Relaxed surfaces of Zr4CoGa3 (Pmm2)

Miller indices refer to the conventional cell with roughly a = 3.8 Å, b = 3.9 Å, c = 10.2 Å. A slab's termination, or an adsorbate's site, needn't be the most stable one. Unless it was free, the lattice is the bulk crystal's, which may come from another functional.

A (001) slab (4 Co, 12 Ga and 16 Zr atoms), relaxed in r2SCAN with the first 16 atoms held:
32
Lattice="5.411 0 0 -0.1062 5.41 0 0 0 33.2722" pbc="T T F"
Zr 1.326 1.352 12.758
Zr 3.979 4.057 12.758
Ga 4.032 1.352 13.405
Ga 1.273 4.057 13.405
Co 0 0 15.063
Co 2.652 2.705 15.063
Zr 2.706 0 15.587
Zr -0.053 2.705 15.587
Zr 0 0 17.685
Zr 2.652 2.705 17.685
Ga 2.706 0 18.471
Ga -0.053 2.705 18.471
Ga 1.326 1.352 20.075
Ga 3.979 4.057 20.075
Zr 4.032 1.352 20.779
Zr 1.273 4.057 20.779
Zr 0 0 7.786
Zr 2.652 2.705 7.786
Ga 2.706 0 8.178
Ga -0.053 2.705 8.178
Ga 1.326 1.352 9.93
Ga 3.979 4.057 9.93
Zr 4.032 1.352 10.554
Zr 1.273 4.057 10.554
Zr 1.326 1.352 22.973
Zr 3.979 4.057 22.973
Ga 4.032 1.352 23.59
Ga 1.273 4.057 23.59
Co 0 0 25.161
Co 2.652 2.705 25.161
Zr 2.706 0 25.728
Zr -0.053 2.705 25.728

A (001) slab (4 Co, 12 Ga and 16 Zr atoms), relaxed in r2SCAN with the first 16 atoms held:
32
Lattice="5.411 0 0 -0.1062 5.41 0 0 0 33.2067" pbc="T T F"
Zr 0 0 12.428
Zr 2.652 2.705 12.428
Ga 2.706 0 13.213
Ga -0.053 2.705 13.213
Ga 1.326 1.352 14.817
Ga 3.979 4.057 14.817
Zr 4.032 1.352 15.521
Zr 1.273 4.057 15.521
Zr 1.326 1.352 17.685
Zr 3.979 4.057 17.685
Ga 4.032 1.352 18.333
Ga 1.273 4.057 18.333
Co 0 0 19.991
Co 2.652 2.705 19.991
Zr 2.706 0 20.515
Zr -0.053 2.705 20.515
Zr 1.326 1.352 7.731
Zr 3.979 4.057 7.731
Ga 4.032 1.352 8.085
Ga 1.273 4.057 8.085
Co 0 0 9.763
Co 2.652 2.705 9.763
Zr 2.706 0 10.341
Zr -0.053 2.705 10.341
Zr 0 0 22.651
Zr 2.652 2.705 22.651
Ga 2.706 0 23.371
Ga -0.053 2.705 23.371
Ga 1.326 1.352 25.092
Ga 3.979 4.057 25.092
Zr 4.032 1.352 25.491
Zr 1.273 4.057 25.491

A (111) slab (8 Co, 24 Ga and 32 Zr atoms), relaxed in r2SCAN with the first 32 atoms held:
64
Lattice="5.411 0 0 0.1062 21.0769 0 0 0 23.7455" pbc="T T F"
Ga 1.22 0.595 10.114
Co 5.305 5.943 10.135
Ga 3.979 11.134 10.114
Co 2.652 16.481 10.135
Zr 3.926 1.276 10.295
Zr 2.599 6.449 10.27
Zr 1.273 11.814 10.295
Zr 5.358 16.988 10.27
Zr 5.305 8.477 10.808
Zr 2.652 19.016 10.808
Zr 1.22 3.368 10.851
Zr 3.979 13.906 10.851
Ga 3.926 3.993 11.017
Ga 2.599 9.236 11.01
Ga 1.273 14.532 11.017
Ga 5.358 19.775 11.01
Co 2.546 5.249 12.75
Ga 1.22 10.44 12.729
Co 5.305 15.787 12.75
Ga 3.979 20.978 12.729
Zr 1.167 0.582 12.909
Zr 5.252 5.755 12.884
Zr 3.926 11.12 12.909
Zr 2.599 16.293 12.884
Zr 2.546 7.783 13.423
Zr 5.305 18.321 13.423
Zr 3.872 2.673 13.465
Zr 1.22 13.212 13.465
Ga 1.167 3.299 13.631
Ga 5.252 8.542 13.624
Ga 3.926 13.837 13.631
Ga 2.599 19.08 13.624
Ga 4.024 1.26 7.409
Ga 1.371 11.799 7.409
Zr 1.241 1.941 7.756
Co 2.604 6.587 7.761
Zr 4 12.479 7.756
Co 5.363 17.126 7.761
Zr 5.115 7.062 7.948
Zr 2.462 17.6 7.948
Ga 5.279 9.947 8.22
Ga 2.627 20.485 8.22
Zr 3.824 3.988 8.295
Ga 1.122 4.645 8.267
Zr 2.57 9.208 8.252
Zr 1.171 14.526 8.295
Ga 3.88 15.183 8.267
Zr 5.328 19.746 8.252
Co 5.01 4.482 15.238
Co 2.357 15.021 15.238
Zr 2.361 5.127 15.355
Zr 5.12 15.665 15.355
Ga 3.884 9.703 15.542
Zr 1.191 10.496 15.503
Ga 1.232 20.241 15.542
Zr 3.949 21.034 15.503
Zr 5.026 6.998 15.937
Zr 2.374 17.537 15.937
Zr 0.932 2.029 15.964
Zr 3.691 12.567 15.964
Ga 3.625 2.721 16.342
Ga 2.233 7.878 16.256
Ga 0.973 13.26 16.342
Ga 4.991 18.417 16.256

A (110) slab (4 Co, 12 Ga and 16 Zr atoms), relaxed in r2SCAN with the first 16 atoms held:
32
Lattice="5.411 0 0 0 10.1854 0 0 0 24.4675" pbc="T T F"
Ga 1.22 2.412 10.205
Zr 3.926 3.116 10.205
Zr 1.22 5.28 10.205
Ga 3.926 5.928 10.205
Zr 2.546 0.023 11.557
Ga 5.252 0.808 11.557
Co 2.546 7.586 11.557
Zr 5.252 8.109 11.557
Ga 3.872 2.412 12.91
Zr 1.167 3.116 12.91
Zr 3.872 5.28 12.91
Ga 1.167 5.928 12.91
Zr 5.199 0.023 14.262
Ga 2.493 0.808 14.262
Co 5.199 7.586 14.262
Zr 2.493 8.109 14.262
Ga 4.117 2.408 7.443
Ga 1.362 6.074 7.438
Zr 1.314 3.251 7.594
Zr 4.062 5.253 7.618
Ga 2.563 0.823 8.669
Zr 5.269 0.042 8.851
Co 5.366 7.506 8.909
Zr 2.572 8.118 9.056
Zr 1.203 5.281 15.531
Zr 3.88 3.063 15.592
Ga 1.169 2.403 15.809
Ga 3.911 5.839 15.752
Co 2.369 7.597 16.717
Zr 5.236 8.149 16.703
Zr 2.397 10.144 16.876
Ga 5.04 0.793 17.029

A (112) slab (6 Co, 18 Ga and 24 Zr atoms, net moment 1 μB), relaxed in r2SCAN with the first 16 atoms held:
48
Lattice="5.411 0 0 0.1062 11.533 0 0 0 28.5937" pbc="T T F"
Ga 3.979 9.222 12.278
Zr 5.305 6.477 12.351
Zr 1.273 9.844 12.608
Ga 2.599 7.171 12.72
Co 2.546 2.893 13.51
Zr 3.872 0.222 13.623
Zr 5.252 3.355 13.756
Ga 1.167 0.794 13.927
Zr 2.546 5.209 14.74
Ga 1.22 7.953 14.667
Zr 3.926 8.575 14.997
Ga 5.252 5.902 15.109
Co 5.199 1.624 15.899
Zr 1.22 10.486 16.012
Zr 2.493 2.086 16.145
Ga 3.926 11.058 16.316
Ga 3.931 0.239 7.34
Zr 5.255 9.244 7.75
Ga 2.563 9.754 7.75
Zr 1.154 0.786 7.896
Co 2.687 5.325 8.806
Zr 3.862 2.671 8.872
Ga 1.168 3.325 8.991
Zr 5.203 5.727 9.293
Zr 2.684 7.822 9.888
Ga 1.324 10.488 9.909
Zr 4.023 11.106 10.176
Ga 5.369 8.406 10.322
Zr 1.224 1.493 11.191
Co 5.386 4.124 11.185
Zr 2.65 4.647 11.283
Ga 3.931 2.075 11.539
Ga 3.852 6.667 17.053
Zr 5.226 3.934 17.153
Zr 1.123 7.224 17.446
Ga 2.506 4.627 17.531
Co 2.562 0.296 18.435
Zr 3.868 9.186 18.393
Zr 5.227 0.882 18.48
Ga 1.15 9.796 18.603
Zr 2.491 2.65 19.432
Ga 1.215 5.316 19.7
Zr 3.92 6.044 19.757
Ga 5.102 3.342 19.985
Co 4.887 10.434 20.362
Zr 0.845 8.041 20.632
Zr 2.203 11.026 20.765
Ga 3.543 8.534 21.197
